Relaxed crystal structures

Hf3Ni2Os3B2 (Pbam), relaxed in r2SCAN:
{"group": "Pbam", "cell": {"a": 9.034, "b": 9.503, "c": 3.155}, "sites": [["Hf", "2a", 0, 0, 0], ["Hf", "4g", 0.1727, 0.6761, 0], ["Os", "2d", 0, 0.5, 0.5], ["Os", "4h", 0.076, 0.2216, 0.5], ["Ni", "4h", 0.7784, 0.073, 0.5], ["B", "4g", 0.6307, 0.119, 0]]}

Hf3Ni2Ir3B2 (Pbam), relaxed in r2SCAN:
{"group": "Pbam", "cell": {"a": 8.901, "b": 9.196, "c": 3.34}, "sites": [["Hf", "2a", 0, 0, 0], ["Hf", "4g", 0.1745, 0.6771, 0], ["Ir", "2d", 0, 0.5, 0.5], ["Ir", "4h", 0.0777, 0.2204, 0.5], ["Ni", "4h", 0.7792, 0.0705, 0.5], ["B", "4g", 0.6358, 0.1086, 0]]}

Re3NiB (P63/mmc), relaxed in r2SCAN:
{"group": "P6_3/mmc", "cell": {"a": 5.761, "c": 4.344}, "sites": [["Re", "6h", 0.186, 0.372, 0.25], ["Ni", "2d", "1/3", "2/3", 0.75], ["B", "2a", 0, 0, 0]]}

Re4B (P63/mmc), no spin, relaxed in r2SCAN:
{"group": "P6_3/mmc", "cell": {"a": 5.831, "c": 4.457}, "sites": [["Re", "6h", 0.1798, 0.3596, 0.25], ["Re", "2d", "1/3", "2/3", 0.75], ["B", "2a", 0, 0, 0]]}

Hf3Ni2Ru3B2 (Pbam), relaxed in r2SCAN:
{"group": "Pbam", "cell": {"a": 8.988, "b": 9.382, "c": 3.16}, "sites": [["Hf", "2a", 0, 0, 0], ["Hf", "4g", 0.1715, 0.6743, 0], ["Ru", "2d", 0, 0.5, 0.5], ["Ru", "4h", 0.0759, 0.2207, 0.5], ["Ni", "4h", 0.7779, 0.0735, 0.5], ["B", "4g", 0.6327, 0.1191, 0]]}

Hf3Ni2Ru3B2 (P2/m), relaxed in r2SCAN:
{"group": "P2/m", "cell": {"a": 9.133, "b": 3.142, "c": 9.247, "beta": 88.91}, "sites": [["Hf", "1a", 0, 0, 0], ["Hf", "1g", 0.5, 0, 0.5], ["Hf", "2m", 0.1779, 0, 0.6781], ["Hf", "2m", 0.6751, 0, 0.82], ["Ni", "1f", 0, 0.5, 0.5], ["Ni", "1e", 0.5, 0.5, 0], ["Ni", "2n", 0.7695, 0.5, 0.0579], ["Ru", "2n", 0.0642, 0.5, 0.2245], ["Ru", "2n", 0.5711, 0.5, 0.2652], ["Ru", "2n", 0.2726, 0.5, 0.4344], ["B", "2m", 0.62, 0, 0.1067], ["B", "2m", 0.1116, 0, 0.3883]]}

Hf3Ni2Os3B2 (P2/m), relaxed in r2SCAN:
{"group": "P2/m", "cell": {"a": 9.204, "b": 3.143, "c": 9.314, "beta": 88.46}, "sites": [["Hf", "1a", 0, 0, 0], ["Hf", "1g", 0.5, 0, 0.5], ["Hf", "2m", 0.1769, 0, 0.6783], ["Hf", "2m", 0.6749, 0, 0.819], ["Ni", "1f", 0, 0.5, 0.5], ["Ni", "1e", 0.5, 0.5, 0], ["Ni", "2n", 0.7701, 0.5, 0.0561], ["Os", "2n", 0.0656, 0.5, 0.2253], ["Os", "2n", 0.5714, 0.5, 0.2637], ["Os", "2n", 0.2726, 0.5, 0.4357], ["B", "2m", 0.62, 0, 0.1068], ["B", "2m", 0.1121, 0, 0.3879]]}

Hf3Ni2Os3B2 (Pmc21), relaxed in r2SCAN:
{"group": "Pmc2_1", "cell": {"a": 3.139, "b": 9.326, "c": 9.196}, "sites": [["Hf", "2a", 0, 0.7588, 0], ["Hf", "2a", 0, 0.4356, 0.183], ["Hf", "2a", 0, 0.0757, 0.8329], ["Ni", "2b", 0.5, 0.7452, 0.513], ["Ni", "2b", 0.5, 0.8052, 0.7748], ["Os", "2b", 0.5, 0.6906, 0.2345], ["Os", "2b", 0.5, 0.0115, 0.581], ["Os", "2b", 0.5, 0.474, 0.4413], ["B", "2a", 0, 0.8543, 0.6297], ["B", "2a", 0, 0.636, 0.3952]]}

Hf3Ni2Os3B2 (Cmmm), relaxed in r2SCAN:
{"group": "Cmmm", "cell": {"a": 4.7, "b": 18.057, "c": 3.161}, "sites": [["Hf", "2a", 0, 0, 0], ["Hf", "4i", 0, 0.3655, 0], ["Ni", "4f", 0.25, 0.25, 0.5], ["Os", "2c", 0.5, 0, 0.5], ["Os", "4j", 0, 0.1238, 0.5], ["B", "4i", 0, 0.2089, 0]]}

HfNiOsB (Pmma), relaxed in r2SCAN:
{"group": "Pmma", "cell": {"a": 4.77, "b": 3.127, "c": 6.651}, "sites": [["Hf", "2e", 0.25, 0, 0.7021], ["Ni", "2b", 0, 0.5, 0], ["Os", "2f", 0.25, 0.5, 0.3479], ["B", "2e", 0.25, 0, 0.1191]]}

Hf3Ni2Os3B2 (Pmma), relaxed in r2SCAN:
{"group": "Pmma", "cell": {"a": 4.72, "b": 3.155, "c": 17.942}, "sites": [["Hf", "2e", 0.25, 0, 0.9252], ["Hf", "2e", 0.25, 0, 0.2999], ["Hf", "2e", 0.25, 0, 0.5603], ["Ni", "4j", 0.0006, 0.5, 0.1853], ["Os", "2f", 0.25, 0.5, 0.0566], ["Os", "2f", 0.25, 0.5, 0.6871], ["Os", "2f", 0.25, 0.5, 0.433], ["B", "2e", 0.25, 0, 0.1418], ["B", "2e", 0.25, 0, 0.7722]]}
